Relaxed structures: Sn on AlP(110)

The contact is strained to fit the semiconductor's face, in one or more orientations, and the learned potential PET-MAD chose the terminations. DFT then relaxed each cell, with the semiconductor's middle held.

A periodic cell with two interfaces (Al48P52Sn44), relaxed in r2SCAN:
144
Lattice="-3.8692 5.4719 0 -11.6077 -5.4719 0 4.0945 -1.0229 39.8984" pbc="T T T"
Al -9.673 -2.736 0
Al -5.804 -2.736 0
P -11.608 -1.368 0
P -7.738 -1.368 0
P -3.869 -1.368 0
Al -5.804 2.736 0
Al -1.935 2.736 0
P -3.869 4.104 0
P -9.673 -4.104 1.935
Al -11.608 0 1.935
Al -7.738 0 1.935
Al -3.869 0 1.935
Al 0 0 1.935
P -9.673 1.368 1.935
P -5.804 1.368 1.935
P -1.935 1.368 1.935
Al -9.673 -2.736 3.869
Al -5.804 -2.736 3.869
P -11.608 -1.368 3.869
P -7.738 -1.368 3.869
P -3.869 -1.368 3.869
Al -5.804 2.736 3.869
Al -1.935 2.736 3.869
P -3.869 4.104 3.869
P -9.681 -4.112 5.814
Al -11.618 -0.013 5.817
Al -7.747 0.003 5.791
Al -3.865 0.007 5.8
Al -0.01 -0.003 5.822
P -9.683 1.36 5.784
P -5.807 1.367 5.802
P -1.941 1.382 5.825
Al -5.805 -2.719 7.694
P -11.623 -1.404 7.743
P -7.762 -1.395 7.691
P -3.861 -1.363 7.723
Al -5.803 2.736 7.74
Al -9.691 -2.772 7.779
Al -1.963 2.728 7.796
P -3.887 4.12 7.779
Al -7.76 -0.002 9.583
P -5.805 1.33 9.645
P -9.698 1.352 9.578
P -9.691 -4.148 9.724
Al -11.613 -0.029 9.658
Al -3.856 -0.027 9.683
Al -0.053 0.001 9.743
P -1.96 1.424 9.784
Al -5.851 -2.767 11.501
P -7.678 -1.282 11.54
P -3.885 -1.482 11.57
P -11.457 -1.178 11.731
Al -5.825 2.548 11.675
P -4.049 4.155 11.747
Sn -9.549 -2.972 12.098
Sn -1.906 2.728 12.165
Sn -7.638 0.688 13.213
Sn -4.261 0.391 13.334
Sn -10.814 0.818 13.259
Sn -1.15 0.153 13.738
Sn -10.573 -3.911 15.287
Sn -5.223 -1.317 15.546
Sn -5.843 3.238 15.53
Sn -2.839 2.638 15.607
Sn -8.255 -0.605 15.749
Sn -7.784 -4.817 16.011
Sn -11.965 -2.033 17.191
Sn -2.922 0.042 17.302
Sn -5.341 -3.748 17.431
Sn 0.214 -0.558 17.43
Sn -6.026 0.954 17.465
Sn -8.995 -2.344 18.122
Sn -9.366 -4.997 19.55
Sn -1.449 1.715 19.516
Sn -4.399 2.668 19.566
Sn -3.649 -1.656 19.728
Sn -6.655 -1.214 19.665
Sn -10.274 -0.043 19.765
Sn -7.599 1.223 21.155
Sn -10.681 -2.767 21.281
Sn -1.363 -0.657 21.738
Sn -2.246 3.879 21.746
Sn -4.425 0.526 21.816
Sn -7.424 -2.382 22.276
Sn -9.414 -0.303 22.871
Sn -8.368 -4.955 23.138
Sn -2.643 -2.846 23.607
Sn -5.236 -1.474 23.899
Sn 0.031 1.549 23.949
Sn -2.894 2 24.036
Sn -5.939 0.664 25.717
Sn -11.194 -1.646 25.838
Sn -9.288 -4.932 25.889
Sn 0.177 -1.377 25.899
Sn -2.621 -0.444 25.998
Sn -8.506 -0.56 26.22
Sn -5.508 -3.75 27.938
P -3.512 -2.151 28.137
Sn -1.74 1.417 28.12
P -7.603 -2.222 28.192
Al -9.388 -3.748 28.317
Al -5.61 1.76 28.258
P 0.249 2.996 28.305
P -3.656 3.069 28.306
Al 0.256 -1.059 30.247
Al -11.369 -1.031 30.2
Al -7.518 -0.989 30.207
Al -3.662 -1.048 30.213
P 2.181 0.319 30.214
P -9.459 0.389 30.2
P -5.581 0.358 30.182
P -1.7 0.258 30.37
Al -9.435 -3.767 32.149
P -7.524 -2.37 32.138
Al -5.582 1.707 32.139
P 0.247 3.085 32.146
Al -5.597 -3.747 32.156
P -3.656 -2.403 32.152
Al -1.689 1.726 32.207
P -3.633 3.061 32.177
P -5.582 -5.12 34.087
Al -11.374 -1.025 34.094
Al -7.516 -1.021 34.093
Al -3.647 -1.028 34.09
Al 0.232 -1.026 34.101
P -5.58 0.347 34.082
P -1.704 0.335 34.11
P 2.166 0.344 34.087
Al -9.448 -3.759 36.029
Al -5.579 -3.759 36.029
P -7.513 -2.391 36.029
P -3.644 -2.391 36.029
P 0.225 -2.391 36.029
Al -5.579 1.713 36.029
Al -1.709 1.713 36.029
P 0.225 3.081 36.029
P -5.579 -5.127 37.964
Al -11.382 -1.023 37.964
Al -7.513 -1.023 37.964
Al -3.644 -1.023 37.964
Al 0.225 -1.023 37.964
P -5.579 0.345 37.964
P -1.709 0.345 37.964
P 2.16 0.345 37.964

A periodic cell with two interfaces (Al54P56Sn48), relaxed in r2SCAN:
158
Lattice="3.8692 5.4719 0 -11.6077 5.4719 0 -8.0465 0.3895 43.8804" pbc="T T T"
Al -5.804 2.736 0
Al -1.935 2.736 0
Al 1.935 2.736 0
P -7.738 4.104 0
P -3.869 4.104 0
P 0 4.104 0
Al -5.804 8.208 0
P -7.738 9.576 0
P -1.935 1.368 1.935
Al -11.608 5.472 1.935
Al -7.738 5.472 1.935
Al -3.869 5.472 1.935
Al 0 5.472 1.935
P -9.673 6.84 1.935
P -5.804 6.84 1.935
P -1.935 6.84 1.935
Al -5.804 2.736 3.869
Al -1.935 2.736 3.869
P -7.738 4.104 3.869
P -3.869 4.104 3.869
P 0 4.104 3.869
Al -9.673 8.208 3.869
Al -5.804 8.208 3.869
P -7.738 9.576 3.869
P -1.938 1.37 5.806
Al -11.606 5.477 5.788
Al -7.735 5.462 5.813
Al -3.867 5.47 5.818
Al -0.011 5.481 5.798
P -9.67 6.835 5.782
P -5.802 6.835 5.817
P -1.937 6.853 5.822
Al -1.947 2.741 7.742
P -7.735 4.077 7.744
P -0.021 4.118 7.727
Al -9.685 8.236 7.684
P -7.725 9.556 7.692
Al -5.79 2.731 7.787
P -3.866 4.121 7.774
Al -5.797 8.178 7.779
P -1.945 1.337 9.649
Al -11.595 5.482 9.581
P -9.664 6.844 9.569
Al -7.75 5.462 9.654
Al -3.833 5.475 9.733
Al -0.027 5.454 9.688
P -5.798 6.809 9.731
P -1.929 6.898 9.771
Al -9.623 8.222 11.471
P -7.787 9.677 11.54
P 0.011 4.016 11.594
Al -1.904 2.557 11.675
P -3.702 4.14 11.722
P -7.902 4.332 11.728
Sn -5.861 2.733 12.149
Sn -5.911 7.982 12.112
Sn -11.719 6.171 13.196
Sn -8.602 6.338 13.216
Sn 0.344 5.923 13.343
Sn -2.748 5.607 13.685
Sn -4.925 6.766 15.348
Sn -5.086 2.604 15.621
Sn -2.07 3.291 15.609
Sn -10.523 9.652 15.593
Sn -11.518 5.01 15.815
Sn -7.783 6.093 15.954
Sn -7.668 3.398 17.106
Sn -10.229 7.233 17.346
Sn -1.016 5.577 17.432
Sn -4.113 4.709 17.537
Sn -13.463 6.552 17.687
Sn -6.81 8.514 17.832
Sn -2.962 6.969 19.378
Sn -9.253 5.368 19.576
Sn -11.805 8.968 19.557
Sn -3.575 2.808 19.896
Sn -12.654 4.479 19.874
Sn -6.27 6.287 19.856
Sn -5.918 3.625 21.643
Sn -2.282 4.941 21.594
Sn -11.397 6.712 21.559
Sn -8.948 3.208 21.666
Sn -14.826 5.838 21.674
Sn -8.381 7.6 21.782
Sn -4.804 6.075 22.995
Sn -10.857 4.477 23.64
Sn -13.439 8.109 23.593
Sn -10.026 9.474 24.033
Sn -4.943 2.441 24.236
Sn -7.551 5.861 24.566
Sn -12.493 10.668 25.307
Sn -3.783 4.968 25.436
Sn -10.1 6.943 25.637
Sn -7.302 3.186 25.848
Sn -12.952 6.235 25.881
Sn -6.256 8.152 25.86
Sn -13.895 8.027 28.011
Sn -11.909 10.059 28.021
Sn -9.633 8.363 28.107
Sn -4.264 4.587 28.154
Sn -10.786 3.74 28.509
Sn -6.918 3.811 28.622
P -6.128 1.951 30.327
Al -11.766 5.684 30.344
Al -15.837 5.961 30.299
Al -4.15 6.068 30.349
P -9.892 7.085 30.331
P -6.166 7.354 30.285
Al -7.913 5.756 30.385
P -13.738 7.035 30.359
P -4.145 4.542 32.207
Al -13.825 8.591 32.192
Al -9.973 8.569 32.213
P -11.914 9.969 32.192
Al -9.97 3.099 32.306
Al -6.084 3.176 32.322
P -11.902 4.441 32.325
P -8.041 4.482 32.361
P -6.075 1.756 34.214
Al -15.766 5.84 34.168
Al -11.92 5.872 34.209
Al -8.048 5.881 34.244
Al -4.136 5.852 34.191
P -13.852 7.243 34.16
P -9.989 7.242 34.19
P -6.084 7.203 34.228
Al -9.97 3.125 36.144
Al -6.096 3.126 36.145
P -11.91 4.495 36.139
P -4.161 4.495 36.135
Al -13.844 8.59 36.12
Al -9.98 8.601 36.132
P -11.91 9.966 36.123
P -8.038 4.493 36.159
P -9.977 1.758 38.079
P -6.105 1.758 38.078
Al -15.78 5.857 38.067
Al -11.913 5.86 38.075
Al -8.044 5.864 38.084
Al -4.171 5.861 38.073
P -13.846 7.23 38.066
P -9.979 7.232 38.071
Al -9.981 3.125 40.011
Al -6.112 3.125 40.011
P -15.785 4.493 40.011
P -11.916 4.493 40.011
P -8.047 4.493 40.011
Al -13.85 8.597 40.011
Al -9.981 8.597 40.011
P -15.785 9.965 40.011
P -9.981 1.757 41.946
Al -15.785 5.861 41.946
Al -11.916 5.861 41.946
Al -8.047 5.861 41.946
Al -4.177 5.861 41.946
P -17.72 7.229 41.946
P -13.85 7.229 41.946
P -9.981 7.229 41.946

A periodic cell with two interfaces (Al56P56Sn50), relaxed in r2SCAN:
162
Lattice="3.8692 5.4719 0 -11.6077 5.4719 0 0.482 1.6347 45.0217" pbc="T T T"
Al -5.804 2.736 0
Al -1.935 2.736 0
Al 1.935 2.736 0
P -7.738 4.104 0
P -3.869 4.104 0
P 0 4.104 0
Al -5.804 8.208 0
P -7.738 9.576 0
P -1.935 1.368 1.935
Al -7.738 5.472 1.935
Al -3.869 5.472 1.935
Al 0 5.472 1.935
P -9.673 6.84 1.935
P -5.804 6.84 1.935
P -1.935 6.84 1.935
Al -7.738 10.944 1.935
Al -1.935 2.736 3.869
P -7.738 4.104 3.869
P -3.869 4.104 3.869
P 0 4.104 3.869
Al -9.673 8.208 3.869
Al -5.804 8.208 3.869
Al -1.935 8.208 3.869
P -7.738 9.576 3.869
P -1.939 1.371 5.811
Al -7.752 5.473 5.798
Al -3.88 5.465 5.806
Al -0.005 5.469 5.819
P -9.684 6.847 5.818
P -5.813 6.836 5.801
P -1.945 6.833 5.801
Al -7.746 10.942 5.811
P -7.759 4.101 7.723
P -3.888 4.089 7.735
Al -5.821 8.201 7.737
Al -1.954 8.194 7.739
Al -1.941 2.736 7.753
P -0.01 4.118 7.775
Al -9.695 8.213 7.763
P -7.751 9.576 7.752
Al -7.786 5.491 9.639
P -1.934 1.382 9.699
Al -3.898 5.445 9.673
Al 0.005 5.471 9.737
P -5.831 6.823 9.666
P -1.954 6.801 9.662
P -9.716 6.87 9.723
Al -7.759 10.941 9.692
P -3.914 9.539 11.508
Al -1.912 2.752 11.637
P -3.896 4.038 11.581
Al -5.845 8.193 11.6
Al -1.994 8.173 11.576
P -7.771 9.565 11.634
Al -9.709 8.224 11.697
P -0.011 4.197 11.761
Al -7.698 5.331 13.479
Al -3.917 5.414 13.484
P -5.844 6.752 13.474
Al -7.764 10.984 13.52
P -1.905 1.463 13.619
P -9.621 6.718 13.562
P -2.127 6.954 13.596
Al -0.112 5.651 13.75
Sn -3.076 8.839 15.273
Sn -1.063 3.372 15.368
Sn -9.979 7.86 15.848
Sn -4.098 4.057 15.904
Sn -5.663 7.68 15.886
Sn -7.774 9.645 15.864
Sn 0.033 6.627 16.524
Sn -4.67 5.86 18.111
Sn -1.706 2.161 18.207
Sn -2.859 8.538 18.338
Sn -9.323 6.717 18.473
Sn -7.391 9.929 18.648
Sn -0.571 4.859 18.731
Sn -0.537 7.705 20.036
Sn -7.013 5.866 20.104
Sn 1.69 3.664 20.227
Sn -5.303 8.614 20.246
Sn -2.949 4.888 20.472
Sn -0.294 1.173 20.662
Sn -5.629 4.2 22.32
Sn 0.824 6.098 22.35
Sn -3.653 7.148 22.433
Sn -8.224 7.898 22.494
Sn -6.185 10.521 22.511
Sn -1.089 3.572 22.564
Sn -3.6 3.045 24.318
Sn -6.079 6.762 24.306
Sn 0.994 2.306 24.398
Sn 2.91 5.23 24.38
Sn -1.765 5.971 24.525
Sn -4.035 9.697 24.491
Sn -7.005 9.037 26.274
Sn 0.005 4.374 26.467
Sn -4.27 5.332 26.476
Sn -8.861 6.392 26.722
Sn 1.943 7.276 26.681
Sn -2.332 8.355 26.845
Sn -5.073 7.907 28.136
Sn -7.576 11.385 28.242
Sn -9.453 9.013 28.267
Sn -6.885 5.263 28.613
Sn -0.339 7.049 28.617
Sn -2.25 4.649 28.713
Sn -4.917 8.709 30.906
Sn 0.265 1.217 31.017
Sn -3.044 6.573 31.008
Sn -1.734 3.165 31.115
Sn -7.052 6.777 31.109
Sn -9.244 8.556 31.055
Sn -0.491 7.715 31.733
Al 2.341 4.48 33.348
P -7.148 5.612 33.4
P 0.403 5.866 33.405
Al -5.284 9.84 33.365
P -7.25 11.162 33.386
Al -5.191 4.242 33.475
Al -1.453 4.419 33.496
P -3.382 5.74 33.467
P -9.197 8.491 35.248
Al 0.488 1.644 35.304
Al -7.243 7.11 35.27
P -5.323 8.486 35.309
P -1.447 2.983 35.369
Al -3.389 7.131 35.36
Al 0.476 7.101 35.404
P -1.446 8.462 35.454
Al 2.43 4.346 37.244
P -7.267 5.769 37.245
P -7.254 11.211 37.244
Al -5.331 4.402 37.324
Al -1.449 4.365 37.292
P -3.383 5.743 37.286
P 0.498 5.711 37.306
Al -5.321 9.851 37.257
Al 0.483 1.626 39.202
P -1.45 2.997 39.223
Al -7.259 7.109 39.207
Al -3.387 7.11 39.22
Al 0.486 7.104 39.222
P -9.19 8.475 39.203
P -5.321 8.484 39.202
P -1.452 8.476 39.232
Al -5.322 4.371 41.153
Al -1.453 4.371 41.153
Al 2.417 4.371 41.153
P -7.256 5.739 41.153
P -3.387 5.739 41.153
P 0.482 5.739 41.153
Al -5.322 9.843 41.153
P -7.256 11.211 41.153
Al 0.482 1.635 43.087
P -1.453 3.003 43.087
Al -7.256 7.107 43.087
Al -3.387 7.107 43.087
Al 0.482 7.107 43.087
P -9.191 8.475 43.087
P -5.322 8.475 43.087
P -1.453 8.475 43.087

A periodic cell with two interfaces (Al55P56Sn45), relaxed in r2SCAN:
156
Lattice="3.8692 5.4719 0 -11.6077 5.4719 0 -5.7167 2.2726 43.4779" pbc="T T T"
Al -5.804 2.736 0
Al -1.935 2.736 0
Al 1.935 2.736 0
P -7.738 4.104 0
P -3.869 4.104 0
P 0 4.104 0
Al -5.804 8.208 0
P -7.738 9.576 0
P -1.935 1.368 1.935
Al -11.608 5.472 1.935
Al -7.738 5.472 1.935
Al -3.869 5.472 1.935
Al 0 5.472 1.935
P -9.673 6.84 1.935
P -5.804 6.84 1.935
P -1.935 6.84 1.935
Al -5.804 2.736 3.869
Al -1.935 2.736 3.869
P -7.738 4.104 3.869
P -3.869 4.104 3.869
P 0 4.104 3.869
Al -9.673 8.208 3.869
Al -5.804 8.208 3.869
P -7.738 9.576 3.869
P -1.937 1.351 5.785
Al -11.602 5.458 5.81
Al -7.738 5.464 5.822
Al -3.878 5.468 5.812
Al -0.005 5.467 5.797
P -9.669 6.829 5.801
P -5.802 6.843 5.825
P -1.943 6.837 5.802
Al -1.953 2.732 7.702
Al -5.826 2.755 7.721
P -0.001 4.066 7.705
Al -9.657 8.188 7.744
P -7.719 9.552 7.745
P -7.747 4.124 7.796
P -3.889 4.106 7.76
Al -5.789 8.185 7.792
P -1.945 1.32 9.581
Al -0.027 5.446 9.609
Al -11.59 5.488 9.644
P -1.962 6.794 9.594
Al -3.89 5.436 9.731
Al -7.723 5.505 9.748
P -9.664 6.882 9.73
P -5.803 6.877 9.803
Al -1.829 2.601 11.544
P -3.752 3.995 11.641
P -0.089 4.188 11.585
Al -9.709 8.398 11.577
P -7.732 4.09 11.69
Al -5.864 8.323 11.727
P -7.792 9.738 11.656
Sn -1.872 7.901 11.891
Sn -12.505 6.093 13.379
Sn -0.542 5.859 13.659
Sn -9.893 7.095 13.884
Sn -3.398 5.09 14
Sn -7.802 5.203 14.027
Sn -5.578 6.939 14.007
Sn -8.786 10.723 16.203
Sn -3.758 3.484 16.405
Sn -10.439 8.23 16.419
Sn -1.666 6.572 16.533
Sn -8.024 4.257 16.742
Sn -5.978 7.302 16.792
Sn -1.614 2.144 17.947
Sn 0.058 4.883 18.248
Sn -8.826 6.698 18.348
Sn -6.961 9.654 18.37
Sn -4.305 5.596 18.488
Sn -6.205 3.01 18.695
Sn -11.282 6.964 20.448
Sn -9.436 9.888 20.416
Sn -6.717 6.338 20.564
Sn -3.742 2.257 20.664
Sn -4.883 8.716 20.673
Sn -2.074 5.225 20.753
Sn -6.005 3.835 21.88
Sn -10.269 5.102 22.5
Sn -8.195 8.028 22.474
Sn -12.774 8.428 22.558
Sn -10.962 11.12 22.858
Sn -3.734 5.897 23.187
Sn -7.491 3.458 24.374
Sn -6.402 6.303 24.493
Sn -1.358 6.895 24.81
Sn -9.556 6.888 24.865
Sn -3.313 3.557 25.011
Sn -8.585 10.155 25.164
Sn -12.258 7.826 25.666
Sn -5.859 9.361 26.24
Sn -6.017 6.649 27.514
Sn -3.857 4.802 27.562
Sn -1.619 6.469 27.588
Sn -11.286 9.906 27.616
Sn -8.671 11.094 28.099
Sn -8.571 5.64 28.247
Al -5.726 2.417 29.843
P -3.696 3.606 29.853
P -7.695 3.776 29.913
Al -13.412 7.581 29.924
Al -5.782 7.929 29.904
P -7.771 9.251 29.9
Al -9.485 7.615 30.025
P -11.476 8.905 29.969
P -1.847 6.415 31.74
Al -3.775 5.047 31.769
P -5.73 6.424 31.778
Al -11.541 10.449 31.808
Al -7.645 5.014 31.912
P -13.498 6.351 31.923
Al -7.693 10.472 31.907
P -9.596 6.332 31.985
P -3.803 3.671 33.735
Al -1.838 7.723 33.749
P -7.637 3.616 33.811
Al -5.713 7.73 33.773
Al -13.49 7.759 33.814
P -11.545 9.112 33.78
P -7.655 9.092 33.822
Al -9.603 7.749 33.851
Al -7.654 4.996 35.739
Al -3.788 5.009 35.703
P -13.468 6.373 35.739
P -5.723 6.372 35.724
P -1.845 6.377 35.713
Al -11.531 10.472 35.725
Al -7.661 10.472 35.746
P -9.595 6.363 35.765
P -7.653 3.636 37.679
P -3.782 3.648 37.657
Al -13.461 7.742 37.671
Al -9.594 7.743 37.681
Al -5.722 7.739 37.664
Al -1.847 7.741 37.659
P -11.528 9.114 37.672
P -7.659 9.108 37.684
Al -7.651 5.009 39.609
Al -3.782 5.009 39.609
P -13.455 6.376 39.609
P -9.586 6.376 39.609
P -5.717 6.376 39.609
Al -11.52 10.48 39.609
Al -7.651 10.48 39.609
P -13.455 11.848 39.609
P -7.651 3.641 41.543
Al -13.455 7.744 41.543
Al -9.586 7.744 41.543
Al -5.717 7.744 41.543
Al -1.847 7.744 41.543
P -15.39 9.112 41.543
P -11.52 9.112 41.543
P -7.651 9.112 41.543
